Relaxed point defects in Ca2LaGeN (P4/mmm)

Each is one defect in a periodic cell, named by the atoms that it adds and removes. Nearby atoms may have rearranged, and its site needn't be the most stable one. Unless it was free, the lattice is the bulk crystal's, which may come from another functional.

One N vacancy (Ca24Ge12La12N11), relaxed in r2SCAN:
59
Lattice="9.6035 0 0 0 9.6035 0 0 0 15.0399" pbc="T T T"
Ge 2.386 2.386 0.008
Ge 7.218 2.386 0.008
La 4.802 4.802 0
Ge 2.386 7.218 0.008
Ge 7.218 7.218 0.008
Ca 2.456 0 2.507
N 4.802 0 2.507
Ca 7.147 0 2.507
Ca 4.802 2.406 2.507
Ca 0 2.456 2.507
N 0 4.802 2.507
Ca 2.406 4.802 2.507
N 4.802 4.802 2.507
Ca 7.197 4.802 2.507
Ca 0 7.147 2.507
Ca 4.802 7.197 2.507
La 4.802 0 5.034
Ge 2.386 2.386 5.005
Ge 7.218 2.386 5.005
La 0 4.802 5.034
La 4.802 4.802 5.013
Ge 2.386 7.218 5.005
Ge 7.218 7.218 5.005
La 0 0 5.168
N 0 0 7.504
N 4.802 0 7.524
Ca 4.802 2.405 7.524
N 0 4.802 7.524
Ca 2.405 4.802 7.524
N 4.802 4.802 7.518
Ca 7.199 4.802 7.524
Ca 4.802 7.199 7.524
Ca 2.421 0 7.558
Ca 7.182 0 7.558
Ca 0 2.421 7.558
Ca 0 7.182 7.558
La 0 0 10.027
La 4.802 0 10.027
Ge 2.393 2.393 10.027
Ge 7.21 2.393 10.027
La 0 4.802 10.027
La 4.802 4.802 10.027
Ge 2.393 7.21 10.027
Ge 7.21 7.21 10.027
N 0 0 12.549
Ca 2.421 0 12.495
N 4.802 0 12.53
Ca 7.182 0 12.495
Ca 0 2.421 12.495
Ca 4.802 2.405 12.53
N 0 4.802 12.53
Ca 2.405 4.802 12.53
N 4.802 4.802 12.535
Ca 7.199 4.802 12.53
Ca 0 7.182 12.495
Ca 4.802 7.199 12.53
La 0 0 14.885
La 4.802 0 15.019
La 0 4.802 15.019
